Relaxed structures from a DFT study of one Se atom on free-standing monolayer h-BN with a single B vacancy

They can include metastable forms, forms that only their symmetry keeps from distorting, and reference structures, such as a clean host or a free molecule. Many lattices were held, and may come from another functional. Learned potentials proposed many of the starting structures, and made any amorphous part.

A sheet (35 B, 36 N and 1 Se atoms, net moment 1 μB), relaxed in r2SCAN+rVV10:
72
Lattice="14.9898 0 0 -7.4949 12.9816 0 0 0 14" pbc="T T F"
N -2.502 5.777 6.124
N -0.001 5.776 6.084
N 2.5 5.777 6.123
B -1.251 6.495 6.084
B 1.248 6.495 6.083
N -1.252 7.94 6.068
N 1.249 7.94 6.068
B -2.501 8.659 6.129
B -0.001 8.66 6.07
B 2.498 8.659 6.129
N -0.001 10.103 6.093
B -1.251 10.824 6.142
B 1.248 10.824 6.142
B 7.494 0.006 6.191
N 7.494 1.447 6.226
N -1.258 3.62 6.227
N 1.255 3.621 6.227
N 6.245 3.61 6.247
N 8.742 3.61 6.248
B -2.501 4.335 6.199
B -0.001 4.331 6.17
B 2.499 4.335 6.199
B 4.995 4.329 6.232
B 7.494 4.33 6.244
B 9.993 4.329 6.232
N 4.997 5.773 6.204
N 9.991 5.773 6.204
B -3.75 6.494 6.16
B 3.747 6.494 6.16
N -3.751 7.937 6.168
N 3.748 7.937 6.167
N -2.502 10.102 6.17
N 2.499 10.102 6.172
N -1.25 12.266 6.182
N 1.248 12.266 6.181
B 5 0.006 6.277
B 9.987 0.006 6.278
N 4.996 1.447 6.31
N 9.992 1.447 6.311
B 6.244 2.168 6.255
B 8.743 2.168 6.255
N 3.747 3.609 6.263
N 11.24 3.609 6.265
N 7.494 5.772 6.257
B 6.245 6.492 6.26
B 8.742 6.492 6.26
N 6.246 7.935 6.338
N 8.741 7.935 6.337
B 4.993 8.649 6.289
B 9.994 8.649 6.287
B -3.745 10.82 6.31
B 3.742 10.82 6.313
B -1.242 2.183 6.44
B 1.239 2.184 6.439
B 3.745 2.169 6.376
B 11.243 2.169 6.377
N -4.992 10.087 6.383
N 4.989 10.087 6.386
N -3.74 12.263 6.369
N 3.737 12.263 6.371
N -0.001 1.522 6.521
B 7.494 8.651 6.456
B 2.537 0.013 6.629
B 12.45 0.013 6.632
N 2.502 1.452 6.555
N 12.485 1.452 6.558
N 7.493 10.084 6.7
B -6.215 10.774 6.7
B 6.212 10.773 6.702
N -6.107 12.184 6.979
N 6.104 12.184 6.979
Se 7.493 12.863 7.932

A sheet (35 B, 36 N and 1 Se atoms, net moment 1 μB), relaxed in r2SCAN+rVV10:
72
Lattice="14.9898 0 0 -7.4949 12.9816 0 0 0 14" pbc="T T F"
Se 14.874 0.067 6.061
N 0 1.604 7.022
N 6.105 12.179 7.021
N 12.478 1.45 7.313
B -1.275 2.215 7.31
B 4.939 12.977 7.309
N 2.509 1.443 7.431
B 1.278 2.193 7.367
N 7.499 10.087 7.431
B 6.234 10.777 7.365
N -6.174 12.219 7.445
B -6.225 10.815 7.539
B -4.984 12.965 7.539
B 3.75 2.16 7.618
B 11.237 2.166 7.556
N -1.257 3.617 7.627
N 1.254 3.613 7.634
B 7.498 8.653 7.618
N 4.993 10.088 7.632
N 3.734 12.261 7.626
B 9.985 0.002 7.722
N 4.998 1.442 7.731
N 9.993 1.443 7.673
B 8.744 2.164 7.747
N 3.75 3.605 7.69
N 8.744 3.605 7.749
N 11.241 3.605 7.674
B 0.002 4.331 7.697
B 2.504 4.329 7.727
B 4.998 4.325 7.747
B 9.992 4.326 7.748
B 12.485 4.332 7.723
B 6.248 6.49 7.747
N 6.248 7.931 7.69
N 8.745 7.931 7.733
B 4.998 8.648 7.725
B 3.745 10.814 7.696
B 7.496 0 7.844
N 7.497 1.442 7.799
B 6.245 2.163 7.768
N 6.247 3.605 7.753
B 7.495 4.327 7.759
N -2.498 5.767 7.841
N 0.002 5.766 7.838
N 2.501 5.768 7.827
N 4.998 5.768 7.779
N 7.496 5.768 7.754
N 9.994 5.767 7.802
B -3.748 6.489 7.846
B 3.751 6.488 7.817
B 8.744 6.491 7.77
N 3.75 7.931 7.826
B -4.993 8.65 7.796
N -4.989 10.084 7.759
N 2.502 10.096 7.838
B -3.746 10.817 7.819
N -3.733 12.26 7.758
N 1.251 12.261 7.841
B -2.493 12.979 7.794
B -1.248 6.488 7.879
B 1.252 6.488 7.867
N -3.745 7.928 7.878
N -1.246 7.929 7.939
N 1.253 7.93 7.916
B -2.497 8.652 7.918
B 0.003 8.652 7.938
B 2.502 8.652 7.867
N -2.495 10.094 7.913
N 0.005 10.095 7.939
B -1.247 10.817 7.918
B 1.252 10.817 7.879
N -1.244 12.26 7.876
